Relaxed structures from a DFT study of ZrCl4 adsorbed on 4H-SiC(0001), with one OH on each top Si atom

They can include metastable forms and reference structures, such as a clean host or a free molecule. Learned potentials proposed many of the starting structures, and made any amorphous part.

A slab (C48Cl4H24O12Si48Zr), relaxed in r2SCAN+rVV10 with the first 36 atoms held:
137
Lattice="10.6518 0 0 -5.3259 9.2248 0 0 0 32" pbc="T T F"
H 0 0 5
H 5.326 0 5
H 2.663 1.538 5
H 7.989 1.538 5
H 0 3.075 5
H 5.326 3.075 5
H -2.663 4.613 5
H 2.663 4.613 5
H 0 6.15 5
H 5.326 6.15 5
H -2.663 7.688 5
H 2.663 7.688 5
C 0 0 6.098
C 5.326 0 6.098
C 2.663 1.537 6.098
C 7.989 1.537 6.098
C 0 3.075 6.098
C 5.326 3.075 6.098
C -2.663 4.612 6.098
C 2.663 4.612 6.098
C 0 6.15 6.098
C 5.326 6.15 6.098
C -2.663 7.687 6.098
C 2.663 7.687 6.098
Si 3.551 0 6.729
Si 8.877 0 6.729
Si 0.888 1.537 6.729
Si 6.213 1.537 6.729
Si -1.775 3.075 6.729
Si 3.551 3.075 6.729
Si 0.888 4.612 6.729
Si 6.213 4.612 6.729
Si -1.775 6.15 6.729
Si 3.551 6.15 6.729
Si -4.438 7.687 6.729
Si 0.888 7.687 6.729
C 3.55 0.001 8.616
C 8.877 0.001 8.616
C 0.887 1.537 8.617
C 6.214 1.536 8.616
C -1.775 3.076 8.617
C 3.551 3.076 8.616
C 0.888 4.611 8.617
C 6.214 4.611 8.617
C -1.775 6.151 8.617
C 3.551 6.151 8.616
C -4.438 7.686 8.617
C 0.888 7.685 8.617
Si 2.663 1.539 9.245
Si 7.989 1.539 9.245
Si -0.001 3.074 9.247
Si 5.326 3.073 9.245
Si -2.663 4.614 9.246
Si 2.663 4.614 9.245
Si 0 6.147 9.246
Si 5.326 6.148 9.245
Si -2.663 7.689 9.246
Si 2.663 7.689 9.245
Si -5.326 9.223 9.246
Si 0 9.223 9.245
C 2.662 1.542 11.127
C 7.989 1.542 11.128
C -0.001 3.071 11.131
C 5.326 3.07 11.128
C -2.663 4.617 11.129
C 2.663 4.616 11.127
C -0.001 6.144 11.13
C 5.326 6.146 11.128
C -2.663 7.692 11.129
C 2.663 7.691 11.127
C 0 9.22 11.127
C 5.326 9.221 11.128
Si 1.775 0.006 11.763
Si 7.101 0.005 11.761
Si 4.438 1.53 11.761
Si 9.764 1.531 11.764
Si 1.776 3.082 11.763
Si 7.101 3.081 11.763
Si -0.89 4.606 11.768
Si 4.438 4.606 11.761
Si -3.55 6.156 11.764
Si 1.776 6.155 11.761
Si -0.888 7.681 11.762
Si 4.438 7.681 11.762
C 1.78 0.017 13.655
C 7.105 0.015 13.652
C 4.442 1.519 13.651
C 9.769 1.521 13.656
C 1.781 3.092 13.654
C 7.106 3.091 13.653
C -0.885 4.596 13.666
C 4.444 4.595 13.652
C -3.544 6.166 13.655
C 1.782 6.165 13.651
C -0.883 7.671 13.653
C 4.443 7.671 13.653
Si 2.675 1.557 14.263
Si 7.999 1.555 14.26
Si 0.013 3.055 14.267
Si 5.337 3.053 14.259
Si -2.655 4.63 14.273
Si 2.676 4.632 14.263
Si 0.016 6.133 14.261
Si 5.337 6.131 14.258
Si -2.651 7.707 14.261
Si 2.675 7.706 14.262
Si -5.314 9.206 14.265
Si 0.012 9.206 14.263
O 2.78 1.634 15.911
O 8.097 1.627 15.906
O 0.13 2.981 15.913
O 5.438 2.973 15.905
O -2.608 4.713 15.932
O 2.785 4.71 15.911
O 0.153 6.077 15.905
O 5.449 6.058 15.907
O -2.541 7.78 15.91
O 2.783 7.783 15.91
O -5.212 9.132 15.914
O 0.114 9.136 15.911
H 1.983 2.005 16.322
H 7.291 1.974 16.32
H -0.648 2.597 16.346
H 4.637 2.615 16.32
H 1.989 5.08 16.324
H 7.224 5.111 16.274
H 4.658 5.689 16.33
H -3.337 8.138 16.331
H 1.98 8.135 16.326
H -0.688 8.783 16.326
H 4.638 8.774 16.326
H -0.653 5.813 16.372
Cl 6.043 4.413 18.822
Cl -1.318 2.412 18.898
Cl -1.256 6.295 18.856
Zr -2.396 4.378 19.529
Cl -2.434 4.402 21.846

A slab (C48Cl4H24O12Si48Zr), relaxed in r2SCAN+rVV10 with the first 36 atoms held:
137
Lattice="10.6518 0 0 -5.3259 9.2248 0 0 0 32" pbc="T T F"
H 0 0 5
H 5.326 0 5
H 2.663 1.538 5
H 7.989 1.538 5
H 0 3.075 5
H 5.326 3.075 5
H -2.663 4.613 5
H 2.663 4.613 5
H 0 6.15 5
H 5.326 6.15 5
H -2.663 7.688 5
H 2.663 7.688 5
C 0 0 6.098
C 5.326 0 6.098
C 2.663 1.537 6.098
C 7.989 1.537 6.098
C 0 3.075 6.098
C 5.326 3.075 6.098
C -2.663 4.612 6.098
C 2.663 4.612 6.098
C 0 6.15 6.098
C 5.326 6.15 6.098
C -2.663 7.687 6.098
C 2.663 7.687 6.098
Si 3.551 0 6.729
Si 8.877 0 6.729
Si 0.888 1.537 6.729
Si 6.213 1.537 6.729
Si -1.775 3.075 6.729
Si 3.551 3.075 6.729
Si 0.888 4.612 6.729
Si 6.213 4.612 6.729
Si -1.775 6.15 6.729
Si 3.551 6.15 6.729
Si -4.438 7.687 6.729
Si 0.888 7.687 6.729
C 3.551 0.001 8.617
C 8.877 0.001 8.617
C 0.888 1.537 8.617
C 6.214 1.536 8.617
C -1.775 3.076 8.617
C 3.551 3.076 8.617
C 0.888 4.611 8.617
C 6.214 4.611 8.617
C -1.775 6.151 8.617
C 3.551 6.151 8.617
C -4.438 7.686 8.617
C 0.888 7.686 8.617
Si 2.663 1.539 9.246
Si 7.989 1.539 9.246
Si 0 3.074 9.247
Si 5.326 3.073 9.246
Si -2.663 4.614 9.247
Si 2.663 4.614 9.245
Si 0 6.148 9.247
Si 5.327 6.148 9.246
Si -2.663 7.689 9.246
Si 2.663 7.689 9.246
Si -5.325 9.223 9.245
Si 0 9.223 9.246
C 2.663 1.542 11.128
C 7.989 1.542 11.129
C 0 3.072 11.131
C 5.327 3.07 11.129
C -2.663 4.617 11.131
C 2.663 4.617 11.127
C 0 6.144 11.132
C 5.327 6.146 11.129
C -2.662 7.692 11.13
C 2.663 7.692 11.128
C 0.001 9.22 11.129
C 5.327 9.22 11.127
Si 1.776 0.006 11.764
Si 7.102 0.006 11.764
Si 4.439 1.531 11.764
Si 9.765 1.53 11.762
Si 1.777 3.082 11.763
Si 7.102 3.081 11.766
Si -0.889 4.606 11.769
Si 4.438 4.606 11.762
Si -3.549 6.156 11.764
Si 1.776 6.156 11.764
Si -0.887 7.681 11.765
Si 4.438 7.681 11.762
C 1.781 0.017 13.655
C 7.107 0.017 13.656
C 4.444 1.52 13.655
C 9.771 1.519 13.651
C 1.783 3.092 13.653
C 7.107 3.091 13.658
C -0.885 4.595 13.667
C 4.443 4.596 13.652
C -3.544 6.167 13.656
C 1.781 6.167 13.655
C -0.881 7.671 13.656
C 4.443 7.671 13.653
Si 2.676 1.557 14.265
Si 8.004 1.557 14.262
Si 0.015 3.051 14.262
Si 5.336 3.056 14.265
Si -2.656 4.631 14.275
Si 2.676 4.632 14.265
Si 0.014 6.132 14.266
Si 5.335 6.131 14.256
Si -2.65 7.708 14.264
Si 2.675 7.707 14.265
Si -5.313 9.204 14.264
Si 0.013 9.207 14.266
O 2.779 1.632 15.913
O 8.129 1.633 15.908
O 0.126 2.964 15.908
O 5.432 2.987 15.911
O -2.606 4.723 15.934
O 2.78 4.707 15.913
O 0.136 6.066 15.913
O 5.442 6.059 15.904
O -2.54 7.781 15.912
O 2.782 7.781 15.913
O -5.211 9.127 15.913
O 0.121 9.136 15.914
H 1.982 2.002 16.324
H -0.656 2.568 16.323
H 4.638 2.615 16.326
H 1.985 5.078 16.326
H 7.252 5.176 16.271
H 4.655 5.682 16.327
H -3.337 8.138 16.334
H 1.983 8.14 16.329
H -0.679 8.78 16.332
H 4.642 8.758 16.323
H 7.334 1.97 16.35
H -0.65 5.713 16.356
Cl -0.369 4.359 18.816
Cl 6.942 6.274 18.824
Cl 6.935 2.419 18.913
Zr 8.066 4.362 19.524
Cl 8.1 4.413 21.842

A slab (C48Cl4H24O12Si48Zr), relaxed in r2SCAN+rVV10 with the first 36 atoms held:
137
Lattice="10.6518 0 0 -5.3259 9.2248 0 0 0 32" pbc="T T F"
H 0 0 5
H 5.326 0 5
H 2.663 1.538 5
H 7.989 1.538 5
H 0 3.075 5
H 5.326 3.075 5
H -2.663 4.613 5
H 2.663 4.613 5
H 0 6.15 5
H 5.326 6.15 5
H -2.663 7.688 5
H 2.663 7.688 5
C 0 0 6.098
C 5.326 0 6.098
C 2.663 1.537 6.098
C 7.989 1.537 6.098
C 0 3.075 6.098
C 5.326 3.075 6.098
C -2.663 4.612 6.098
C 2.663 4.612 6.098
C 0 6.15 6.098
C 5.326 6.15 6.098
C -2.663 7.687 6.098
C 2.663 7.687 6.098
Si 3.551 0 6.729
Si 8.877 0 6.729
Si 0.888 1.537 6.729
Si 6.213 1.537 6.729
Si -1.775 3.075 6.729
Si 3.551 3.075 6.729
Si 0.888 4.612 6.729
Si 6.213 4.612 6.729
Si -1.775 6.15 6.729
Si 3.551 6.15 6.729
Si -4.438 7.687 6.729
Si 0.888 7.687 6.729
C 3.55 0.001 8.617
C 8.876 0.001 8.617
C 0.887 1.536 8.617
C 6.213 1.537 8.617
C -1.775 3.076 8.617
C 3.55 3.076 8.617
C 0.888 4.611 8.617
C 6.213 4.611 8.617
C -1.775 6.151 8.617
C 3.55 6.151 8.617
C 0.888 7.686 8.617
C 6.213 7.685 8.617
Si 2.662 1.539 9.246
Si 7.988 1.539 9.246
Si 0 3.073 9.246
Si 5.325 3.074 9.247
Si -2.663 4.614 9.245
Si 2.663 4.614 9.247
Si 0 6.148 9.246
Si 5.325 6.147 9.247
Si -2.663 7.689 9.246
Si 2.663 7.689 9.246
Si 0 9.223 9.245
Si 5.326 9.223 9.246
C 2.662 1.542 11.129
C 7.988 1.542 11.128
C 0 3.07 11.129
C 5.325 3.071 11.131
C -2.663 4.617 11.127
C 2.663 4.616 11.131
C 0 6.145 11.129
C 5.325 6.144 11.132
C -2.664 7.692 11.128
C 2.663 7.691 11.13
C 0 9.22 11.128
C 5.325 9.22 11.129
Si 1.775 0.006 11.764
Si 7.101 0.006 11.764
Si 4.438 1.53 11.762
Si 9.763 1.531 11.764
Si 1.775 3.081 11.766
Si 7.101 3.081 11.763
Si -0.889 4.606 11.762
Si 4.436 4.606 11.769
Si -3.551 6.156 11.764
Si 1.775 6.156 11.764
Si -0.889 7.681 11.762
Si 4.438 7.681 11.765
C 1.78 0.017 13.656
C 7.105 0.017 13.656
C 4.444 1.519 13.651
C 9.768 1.52 13.655
C 1.779 3.091 13.658
C 7.107 3.092 13.653
C -0.884 4.595 13.652
C 4.44 4.595 13.667
C -3.546 6.166 13.655
C 1.78 6.166 13.656
C -0.885 7.671 13.652
C 4.444 7.671 13.657
Si 2.676 1.556 14.262
Si 8 1.557 14.265
Si 0.009 3.055 14.265
Si 5.34 3.051 14.261
Si -2.651 4.632 14.265
Si 2.669 4.63 14.275
Si 0.008 6.131 14.256
Si 5.338 6.131 14.267
Si -2.652 7.706 14.264
Si 2.675 7.707 14.264
Si -5.314 9.207 14.266
Si 0.011 9.204 14.265
O 2.802 1.632 15.908
O 8.104 1.631 15.912
O 0.103 2.987 15.911
O 5.452 2.963 15.907
O -2.547 4.707 15.913
O 2.716 4.722 15.934
O 0.114 6.059 15.903
O 5.46 6.065 15.914
O -2.545 7.781 15.912
O 2.784 7.778 15.912
O -5.206 9.136 15.914
O 0.112 9.127 15.913
H 7.306 2.001 16.324
H -0.691 2.616 16.326
H 4.669 2.571 16.323
H 7.309 5.078 16.326
H 1.925 5.18 16.27
H -0.674 5.684 16.327
H -3.345 8.138 16.329
H 1.987 8.134 16.335
H -0.688 8.761 16.323
H 4.645 8.783 16.332
H 2.005 1.963 16.351
H 4.673 5.714 16.357
Cl 4.913 4.329 18.819
Cl 1.563 6.227 18.838
Cl 1.575 2.369 18.916
Zr 2.697 4.317 19.529
Cl 2.736 4.362 21.846

A slab (C48Cl4H24O12Si48Zr), relaxed in r2SCAN+rVV10 with the first 36 atoms held:
137
Lattice="10.6518 0 0 -5.3259 9.2248 0 0 0 32" pbc="T T F"
H 0 0 5
H 5.326 0 5
H 2.663 1.538 5
H 7.989 1.538 5
H 0 3.075 5
H 5.326 3.075 5
H -2.663 4.613 5
H 2.663 4.613 5
H 0 6.15 5
H 5.326 6.15 5
H -2.663 7.688 5
H 2.663 7.688 5
C 0 0 6.098
C 5.326 0 6.098
C 2.663 1.537 6.098
C 7.989 1.537 6.098
C 0 3.075 6.098
C 5.326 3.075 6.098
C -2.663 4.612 6.098
C 2.663 4.612 6.098
C 0 6.15 6.098
C 5.326 6.15 6.098
C -2.663 7.687 6.098
C 2.663 7.687 6.098
Si 3.551 0 6.729
Si 8.877 0 6.729
Si 0.888 1.537 6.729
Si 6.213 1.537 6.729
Si -1.775 3.075 6.729
Si 3.551 3.075 6.729
Si 0.888 4.612 6.729
Si 6.213 4.612 6.729
Si -1.775 6.15 6.729
Si 3.551 6.15 6.729
Si -4.438 7.687 6.729
Si 0.888 7.687 6.729
C 3.551 0.001 8.618
C 8.877 0.001 8.615
C 0.886 1.539 8.619
C 6.215 1.537 8.617
C -1.774 3.075 8.619
C 3.552 3.075 8.614
C 0.887 4.612 8.617
C 6.215 4.612 8.617
C -1.775 6.149 8.616
C 3.551 6.15 8.617
C -4.438 7.689 8.617
C 0.887 7.686 8.617
Si -0.001 0.002 9.247
Si 5.327 -0.001 9.246
Si 2.662 1.54 9.245
Si 7.991 1.538 9.248
Si 5.327 3.074 9.245
Si -2.662 4.612 9.248
Si 2.663 4.61 9.244
Si -0.002 6.148 9.248
Si 5.328 6.15 9.245
Si -2.662 7.686 9.245
Si 2.664 7.689 9.244
Si 0 3.076 9.252
C -0.001 0.002 11.132
C 5.328 0 11.127
C 2.66 1.541 11.127
C 7.993 1.538 11.133
C -0.002 3.078 11.142
C 5.326 3.073 11.126
C -2.662 4.611 11.135
C 2.662 4.609 11.124
C -0.001 6.147 11.133
C 5.33 6.15 11.126
C -2.661 7.684 11.127
C 2.665 7.692 11.124
Si 7.104 0.004 11.767
Si -0.886 1.54 11.775
Si 4.435 1.535 11.758
Si 1.773 3.077 11.775
Si 7.1 3.072 11.766
Si -0.891 4.615 11.779
Si 4.437 4.613 11.754
Si -3.548 6.147 11.768
Si 1.781 6.152 11.753
Si -0.885 7.688 11.764
Si 4.439 7.684 11.761
Si -3.547 9.224 11.755
C 4.43 1.53 13.643
C 4.44 4.612 13.633
C 1.79 6.158 13.625
C -3.542 9.217 13.634
C 7.11 0.008 13.661
C -0.878 1.542 13.68
C 1.774 3.08 13.683
C 7.098 3.068 13.657
C -0.894 4.621 13.691
C -3.541 6.142 13.668
C -0.878 7.689 13.654
C 4.447 7.679 13.652
Si 5.312 3.068 14.245
Si -5.305 9.21 14.246
Si 5.338 0.002 14.266
Si 2.663 1.524 14.264
Si 8.001 1.54 14.284
Si -0.004 3.094 14.288
Si 2.679 4.633 14.262
Si 7.982 4.595 14.283
Si 5.337 6.138 14.261
Si 0.035 6.165 14.264
Si -2.645 7.685 14.259
Si 2.679 7.691 14.265
O 2.711 1.518 15.915
O 8.117 1.571 15.943
O 5.369 3.072 15.872
O 2.798 4.697 15.904
O 5.505 6.089 15.907
O 0.315 6.185 15.871
O -2.506 7.704 15.9
O 2.822 7.72 15.902
O -5.088 9.187 15.872
O 0.166 9.219 15.907
O -0.085 3.209 15.968
O 7.972 4.522 15.965
H 2.092 0.912 16.349
H 7.121 4.859 16.308
H 2.018 5.094 16.322
H 7.268 1.452 16.406
H 0.479 2.564 16.437
H 4.561 2.889 16.368
H 4.69 5.892 16.391
H -3.319 7.555 16.401
H 1.981 7.797 16.374
H -0.647 9.093 16.414
H -0.401 6.131 16.542
H 4.795 9.215 16.456
Zr -1.663 3.342 18.018
Cl -0.027 1.567 18.332
Cl -1.26 5.73 18.276
Cl 6.764 2.634 18.402
Cl -1.502 3.445 20.375
